Relaxed surfaces of AlBN2 (Pna21)

Miller indices refer to the conventional cell with roughly a = 4.9 Å, b = 5.7 Å, c = 4.6 Å. A slab's termination, or an adsorbate's site, needn't be the most stable one. Unless it was free, the lattice is the bulk crystal's, which may come from another functional.

A (110) slab (12 Al, 12 B and 24 N atoms), relaxed in r2SCAN with the first 19 atoms held:
48
Lattice="4.563 0 0 0 7.5234 0 0 0 24.7003" pbc="T T F"
N 3.876 6.579 10.315
N 1.594 3.143 10.699
B 0.006 3.311 10.672
N 3.876 1.953 11.05
B 2.288 1.786 11.076
N 1.594 6.041 11.433
B 0.006 5.988 11.594
N 4.13 4.441 11.771
Al 2.246 4.362 11.927
Al 4.528 1.196 12.627
N 1.848 1.362 12.574
Al 2.246 7.056 12.834
N 4.13 6.89 12.887
Al 4.528 3.89 13.535
N 1.848 3.81 13.69
B 2.288 2.264 13.867
N 3.876 2.211 14.028
N 1.594 6.298 14.412
B 0.006 6.466 14.385
N 1.467 7.46 7.103
B 0.07 0.064 7.341
N 3.749 6.449 7.435
B 2.329 6.456 7.658
N 1.514 2.903 7.773
N 4.109 1.346 8.043
Al 2.249 1.288 8.052
B 0.196 2.705 8.179
Al 4.515 5.541 8.851
N 1.835 5.716 8.888
N 4.115 3.717 9.143
Al 2.244 3.894 9.079
Al 4.53 0.72 9.846
N 1.856 0.665 9.948
B 2.287 6.654 10.181
B 2.307 4.952 14.745
N 3.879 5.097 14.775
N 1.587 1.699 15.165
B 4.549 1.639 15.327
N 4.121 0.096 15.48
Al 2.244 0.025 15.633
N 1.835 4.523 16.362
Al 2.338 2.747 16.471
Al 4.523 4.329 16.465
N 4.14 2.489 16.587
Al 0.005 7.022 17.225
B 2.438 5.644 17.268
N 1.807 6.969 17.317
N 3.781 5.474 17.683

A (100) slab (12 Al, 12 B and 24 N atoms), relaxed in r2SCAN:
48
Lattice="4.563 0 0 0 5.7328 0 0 0 27.1534" pbc="T T F"
N 4.118 4.875 7.011
Al 2.318 4.991 7.075
N 3.786 2.314 7.331
B 2.392 2.194 7.493
N 1.562 3.425 7.7
B 4.518 3.585 7.745
Al 4.509 0.719 7.849
N 1.819 0.865 7.919
N 4.135 3.732 9.446
Al 2.255 3.578 9.484
B 2.318 0.689 9.638
N 3.875 0.563 9.656
N 1.599 5.169 10.174
B 4.559 5.017 10.254
N 1.85 1.99 10.43
Al 4.524 2.156 10.369
N 4.134 4.879 11.844
Al 2.251 5.032 11.907
B 2.295 2.152 12.023
N 3.878 2.297 12.108
N 1.597 3.431 12.601
B 0.007 3.581 12.693
Al 4.531 0.703 12.823
N 1.851 0.863 12.884
Al 2.249 3.57 14.33
N 4.133 3.73 14.269
B 2.289 0.715 14.461
N 3.879 0.565 14.552
N 1.597 5.164 15.046
B 0.014 5.019 15.13
Al 4.533 2.166 15.247
N 1.852 2.013 15.31
N 4.131 4.856 16.723
Al 2.242 5.022 16.785
B 2.277 2.151 16.899
N 3.881 2.303 16.979
N 1.594 3.429 17.498
B 0.036 3.555 17.516
Al 4.536 0.712 17.67
N 1.853 0.866 17.707
N 4.1 3.731 19.234
Al 2.227 3.585 19.304
B 2.236 0.719 19.409
N 3.844 0.559 19.453
B 0.11 5.06 19.66
N 1.504 5.18 19.822
N 1.836 2.008 20.143
Al 0.036 2.124 20.079

A (320) slab (32 Al, 32 B and 64 N atoms), relaxed in r2SCAN with the first 48 atoms held:
128
Lattice="4.563 0 0 0 19.7669 0 0 0 25.6397" pbc="T T F"
N 4.13 0.398 11.23
N 1.594 2.033 11.199
B 0.006 1.95 11.347
N 1.594 6.714 11.347
Al 2.246 0.291 11.368
B 0.006 6.883 11.352
Al 4.528 11.902 11.446
N 4.13 14.97 11.373
Al 2.246 15.144 11.352
N 1.848 16.989 11.44
B 2.288 5.31 11.462
N 3.876 5.479 11.467
B 2.288 10.243 11.467
Al 4.528 16.816 11.461
N 3.876 10.16 11.615
N 1.848 11.795 11.583
N 4.13 7.787 12.643
N 1.594 9.422 12.612
N 4.13 2.593 12.786
Al 2.246 2.766 12.765
Al 2.246 7.68 12.781
B 0.006 9.339 12.76
N 1.594 14.103 12.76
B 0.006 14.273 12.765
Al 4.528 4.439 12.874
N 1.848 4.612 12.853
B 2.288 12.699 12.875
N 3.876 12.869 12.88
B 2.288 17.632 12.88
Al 4.528 19.291 12.859
N 3.876 17.55 13.028
N 1.848 19.184 12.996
N 1.594 16.812 14.025
N 4.13 15.177 14.056
N 1.594 1.726 14.172
B 0.006 1.895 14.178
N 4.13 9.983 14.199
Al 2.246 10.156 14.178
Al 2.246 15.07 14.194
B 0.006 16.729 14.173
B 2.288 0.322 14.288
N 3.876 0.491 14.293
B 2.288 5.255 14.293
Al 4.528 6.914 14.272
Al 4.528 11.828 14.287
N 1.848 12.001 14.266
N 3.876 5.172 14.441
N 1.848 6.807 14.409
N 1.499 19.299 6.991
N 4.132 12.592 7.142
N 4.09 17.759 7.073
Al 2.337 12.796 7.177
N 1.858 14.593 7.209
Al 2.29 17.698 7.156
Al 0.065 14.311 7.331
B 0.156 19.052 7.37
Al 2.242 0.425 8.405
N 1.493 6.894 8.418
B 4.539 11.831 8.446
N 4.116 0.211 8.469
N 4.078 5.368 8.49
N 1.579 11.684 8.475
N 1.857 2.252 8.629
Al 2.275 5.279 8.559
B 2.282 15.224 8.629
Al 4.524 16.87 8.62
Al 0.055 1.975 8.698
N 3.796 10.531 8.716
N 1.839 16.763 8.742
B 0.147 6.658 8.799
N 3.868 15.15 8.779
B 2.401 10.521 8.924
N 4.134 12.804 9.848
N 1.592 14.416 9.802
N 4.124 7.582 9.925
Al 2.237 7.735 9.853
N 1.597 19.113 9.916
B 2.265 2.842 10.034
Al 4.519 4.482 10.038
Al 4.52 9.429 9.974
N 1.839 9.607 10.003
Al 2.25 12.699 9.972
B 0.004 14.32 9.956
B 2.287 17.704 10.04
B 0.025 19.249 9.983
N 3.879 17.868 10.06
N 3.865 2.75 10.179
N 1.834 4.381 10.171
N 4.138 2.792 15.5
N 1.595 4.462 15.454
Al 2.243 2.727 15.586
B 0.006 4.348 15.563
N 1.593 9.12 15.594
B 0.028 9.229 15.555
N 4.116 17.396 15.594
B 2.285 7.719 15.679
N 3.878 7.871 15.708
Al 2.232 17.56 15.656
Al 4.527 19.222 15.745
N 1.834 19.407 15.712
B 2.26 12.632 15.758
N 1.836 14.171 15.825
Al 4.525 14.251 15.775
N 3.839 12.532 15.882
B 0.101 11.595 16.684
B 0.048 16.444 16.677
B 2.478 0.454 16.848
N 1.498 11.799 16.773
B 2.341 15.275 16.762
N 1.468 16.424 16.897
N 4.114 5.022 17.021
N 4.094 10.238 16.973
N 3.748 15.348 17.018
Al 2.234 5.189 17.086
N 1.838 7.018 17.117
Al 2.221 10.171 17.088
N 3.794 0.183 17.212
N 1.828 1.764 17.237
Al 4.529 1.822 17.24
Al 4.524 6.846 17.187
B 0.047 4.056 18.081
B 2.352 2.887 18.174
B 2.43 7.915 18.244
N 1.467 4.021 18.3
N 3.749 2.964 18.434
Al 0.02 9.236 18.509
N 3.772 7.655 18.628
N 1.808 9.193 18.583

A (210) slab (20 Al, 20 B and 40 N atoms), relaxed in r2SCAN with the first 32 atoms held:
80
Lattice="4.563 0 0 0 12.4578 0 0 0 24.9796" pbc="T T F"
B 2.288 4.708 10.437
N 3.876 4.876 10.462
N 1.594 6.116 10.482
B 0.006 6.284 10.506
B 2.288 9.609 11.002
N 3.876 9.51 11.139
Al 4.528 11.26 11.169
N 1.848 11.138 11.294
N 4.13 1.859 11.445
Al 2.246 2.033 11.444
Al 4.528 3.683 11.742
N 1.848 3.857 11.741
N 4.13 7.036 11.892
Al 2.246 6.914 12.017
N 1.594 8.664 12.046
B 0.006 8.565 12.184
N 1.594 0.84 12.724
B 0.006 1.008 12.748
B 2.288 11.89 12.679
N 3.876 12.057 12.704
B 2.288 4.333 13.244
N 3.876 4.234 13.381
Al 4.528 5.984 13.411
N 1.848 5.862 13.536
N 4.13 9.041 13.687
Al 2.246 9.215 13.686
Al 4.528 10.864 13.984
N 1.848 11.039 13.983
N 4.13 1.76 14.134
Al 2.246 1.638 14.259
N 1.594 3.387 14.288
B 0.006 3.288 14.426
Al 2.336 0.171 7.027
N 4.13 12.428 6.968
N 1.856 1.952 7.26
Al 0.063 1.656 7.352
N 4.08 5.114 7.49
Al 2.279 5.026 7.555
N 1.493 6.64 7.595
B 0.148 6.359 7.947
N 1.577 11.378 8.191
B 4.538 11.527 8.179
N 3.795 10.205 8.3
B 2.401 10.173 8.506
B 2.277 2.416 8.746
N 3.864 2.323 8.885
Al 4.517 4.049 8.925
N 1.833 3.926 9.032
Al 2.238 7.306 9.119
N 4.124 7.143 9.171
Al 4.52 8.972 9.428
N 1.838 9.146 9.477
N 4.133 12.333 9.682
N 1.589 1.482 9.821
Al 2.25 12.216 9.795
B 0.003 1.37 9.963
B 2.284 6.624 14.899
N 3.878 6.772 14.946
B 0.028 8.138 14.947
N 1.593 8.025 14.974
B 2.26 11.495 15.536
N 3.839 11.381 15.648
Al 4.526 0.644 15.737
N 1.837 0.558 15.777
N 4.114 3.79 15.925
Al 2.229 3.946 15.994
N 1.838 5.762 16.242
Al 4.524 5.584 16.297
B 0.101 10.36 16.339
N 4.094 8.979 16.473
N 1.497 10.552 16.451
Al 2.22 8.898 16.578
B 2.341 1.547 16.834
B 0.048 2.716 16.885
N 3.748 1.588 17.098
N 1.468 2.672 17.099
B 2.429 6.522 17.467
N 3.771 6.221 17.821
Al 0.019 7.806 17.881
N 1.806 7.752 17.949

A (110) slab (24 Al, 24 B and 48 N atoms), relaxed in r2SCAN:
96
Lattice="4.563 0 0 0 15.0468 0 0 0 25.4613" pbc="T T F"
N 1.472 14.983 7.104
B 0.075 0.06 7.339
N 3.752 13.969 7.431
B 2.331 13.971 7.652
N 1.521 2.91 7.756
N 1.485 10.237 7.789
Al 2.254 1.295 8.047
N 4.116 1.347 8.038
B 0.203 2.713 8.161
Al 2.265 8.678 8.235
N 4.071 8.757 8.157
B 0.14 10.086 8.208
Al 4.511 13.021 8.829
N 1.855 5.8 8.894
N 1.834 13.198 8.863
Al 2.252 3.972 9.014
Al 0.054 5.526 8.992
Al 2.233 11.349 9.021
N 4.113 3.742 9.089
N 4.114 11.21 9.127
Al 4.532 0.697 9.831
N 1.866 0.656 9.93
Al 4.512 8.216 9.851
N 1.829 8.152 10.011
B 2.26 6.619 10.169
B 2.294 14.154 10.172
N 3.864 6.54 10.318
N 3.882 14.061 10.297
N 1.604 3.163 10.672
B 0.04 3.301 10.73
N 1.591 10.671 10.689
B 0.01 10.82 10.695
B 2.288 1.789 11.034
N 3.889 1.953 11.029
B 2.28 9.311 11.072
N 3.869 9.47 11.061
N 1.598 13.574 11.44
N 1.588 6.031 11.471
B 0.014 5.973 11.618
B 0.01 13.497 11.584
N 4.139 4.418 11.78
N 4.137 11.957 11.766
Al 2.253 4.355 11.922
Al 2.255 11.89 11.896
Al 4.529 1.189 12.622
N 1.849 1.369 12.565
Al 4.524 8.714 12.623
N 1.838 8.893 12.581
Al 2.242 7.061 12.838
Al 2.248 14.587 12.839
N 4.119 6.882 12.88
N 4.13 14.406 12.897
Al 4.535 11.42 13.54
Al 4.536 3.885 13.565
N 1.856 3.818 13.695
N 1.857 11.357 13.681
B 2.296 9.802 13.844
B 2.291 2.278 13.877
N 3.879 2.201 14.021
N 3.87 9.744 13.991
N 1.587 6.305 14.401
B 4.561 6.464 14.39
N 1.608 13.822 14.432
B 0.006 13.986 14.427
B 2.322 12.474 14.731
B 2.291 4.955 14.766
N 3.872 5.104 14.772
N 3.886 12.612 14.789
N 1.582 9.235 15.144
N 1.601 1.714 15.164
B 0.012 1.621 15.289
B 4.542 9.156 15.293
N 4.147 0.072 15.531
N 4.11 7.623 15.451
Al 2.251 0.031 15.63
Al 2.231 7.559 15.61
N 1.833 4.565 16.334
Al 4.515 4.426 16.44
Al 4.533 11.803 16.447
N 1.831 12.033 16.372
Al 2.335 10.249 16.469
N 4.115 2.577 16.599
Al 2.229 2.754 16.633
N 4.137 9.975 16.568
Al 4.547 7.097 17.226
B 2.421 5.689 17.254
N 1.789 7.018 17.305
B 2.484 13.062 17.3
N 1.835 14.428 17.423
Al 4.535 14.48 17.414
N 3.767 5.538 17.672
N 3.802 12.865 17.706
B 0.049 1.804 17.81
N 1.47 1.806 18.031
B 2.356 0.668 18.122
N 3.754 0.792 18.358

A (210) slab (40 Al, 40 B and 80 N atoms), relaxed in r2SCAN:
160
Lattice="4.563 0 0 0 24.9156 0 0 0 25.4278" pbc="T T F"
N 4.135 24.912 6.999
Al 2.34 0.196 7.056
N 1.859 1.975 7.302
Al 0.064 1.683 7.389
N 4.074 5.05 7.495
Al 2.312 17.591 7.546
N 4.1 17.646 7.47
Al 2.271 4.962 7.552
N 1.485 6.577 7.577
N 1.503 19.179 7.607
B 0.141 6.305 7.936
B 0.161 18.875 7.962
N 1.583 23.859 8.218
B 4.544 24.008 8.205
N 3.748 10.222 8.302
N 1.467 11.302 8.298
N 3.802 22.686 8.321
B 2.326 10.167 8.516
B 2.407 22.656 8.535
B 0.061 11.345 8.564
B 2.278 2.42 8.799
Al 4.512 16.478 8.825
N 3.864 2.32 8.934
N 1.822 16.399 8.934
Al 4.516 4.042 8.965
N 3.787 14.825 8.971
N 1.83 3.92 9.075
N 4.112 7.098 9.147
Al 2.232 7.266 9.09
B 2.389 15.016 9.082
Al 2.258 19.821 9.129
N 4.136 19.634 9.189
Al 4.507 8.92 9.377
Al 4.538 21.455 9.436
N 1.829 9.079 9.456
N 1.848 21.631 9.507
Al 2.249 12.263 9.643
N 4.123 12.346 9.618
N 4.136 24.8 9.719
N 1.566 13.988 9.769
Al 2.254 24.687 9.828
N 1.59 1.488 9.872
B 4.549 13.864 9.872
B 0.003 1.378 10.01
N 3.887 17.355 10.427
B 2.281 4.71 10.456
N 3.869 4.867 10.496
N 1.589 6.118 10.476
B 0.007 6.263 10.535
B 2.321 17.242 10.46
N 1.613 18.616 10.473
B 0.019 18.753 10.52
B 2.291 9.592 10.986
N 3.878 9.478 11.082
Al 4.524 11.241 11.133
B 2.307 22.075 11.061
N 1.857 11.151 11.225
N 3.89 21.954 11.151
Al 4.529 23.716 11.187
N 1.855 23.593 11.315
N 4.131 14.313 11.443
N 4.125 1.874 11.498
Al 2.246 2.051 11.498
Al 2.253 14.485 11.453
Al 4.527 16.142 11.691
N 1.854 16.333 11.699
Al 4.527 3.69 11.775
N 1.84 3.867 11.774
N 4.134 7.025 11.885
N 4.15 19.49 11.899
Al 2.249 6.914 11.997
N 1.593 8.663 12.019
Al 2.267 19.391 12.018
B 0.005 8.554 12.144
N 1.607 21.128 12.078
B 0.02 21.018 12.188
B 2.288 11.881 12.626
N 3.877 12.05 12.663
N 1.595 13.293 12.701
B 0.009 13.458 12.716
B 2.29 24.355 12.712
N 3.877 24.52 12.727
N 1.596 0.848 12.765
B 0.007 1.017 12.802
B 2.302 16.796 13.24
B 2.286 4.344 13.284
N 3.874 4.234 13.409
Al 4.53 5.984 13.43
N 3.889 16.685 13.35
Al 4.549 18.422 13.41
N 1.853 5.872 13.543
N 1.868 18.323 13.529
N 4.122 9.03 13.654
Al 2.245 9.207 13.653
N 4.136 21.48 13.729
Al 2.245 21.671 13.737
Al 4.528 10.847 13.93
N 1.844 11.023 13.93
Al 4.534 23.328 13.975
N 1.85 23.5 13.985
N 4.136 14.22 14.112
N 4.138 1.747 14.203
Al 2.248 14.097 14.241
Al 2.243 1.657 14.295
N 1.596 3.419 14.346
N 1.609 15.859 14.277
B 0.009 3.305 14.442
B 0.025 15.738 14.366
B 2.288 6.635 14.893
N 1.587 8.03 14.932
B 2.301 19.06 14.907
N 3.871 6.78 14.952
B 0 8.187 14.972
N 3.895 19.198 14.955
N 1.605 20.458 15
B 0.039 20.571 14.968
B 2.284 11.52 15.418
N 3.871 11.41 15.555
Al 4.536 13.126 15.599
B 2.267 23.949 15.556
N 1.855 13.013 15.709
N 3.848 23.825 15.659
N 1.842 0.552 15.809
Al 4.53 0.634 15.784
N 4.129 16.182 15.921
N 4.11 3.819 15.971
Al 2.257 16.359 15.992
Al 2.225 3.978 16.051
N 1.855 18.179 16.239
Al 4.513 5.632 16.338
N 1.831 5.8 16.281
Al 4.54 17.993 16.299
B 0.107 22.797 16.346
N 4.112 8.977 16.353
Al 2.234 8.855 16.463
N 1.583 10.578 16.493
N 4.104 21.414 16.494
N 1.506 22.988 16.456
B 4.559 10.478 16.629
Al 2.23 21.335 16.603
B 2.342 1.552 16.864
B 0.045 2.731 16.912
B 0.126 15.157 16.893
N 3.749 1.596 17.13
N 1.466 2.676 17.126
N 1.52 15.127 17.107
B 2.262 13.805 17.223
N 3.865 13.954 17.209
B 2.422 6.593 17.492
B 2.442 18.939 17.466
N 3.784 18.635 17.821
N 3.767 6.32 17.851
N 1.793 7.848 17.932
Al 4.553 7.935 17.875
Al 0.03 20.222 17.882
Al 2.345 11.215 18.039
N 1.819 20.167 17.958
N 4.141 10.922 18.125
Al 0.059 12.702 18.372
N 1.854 12.901 18.429
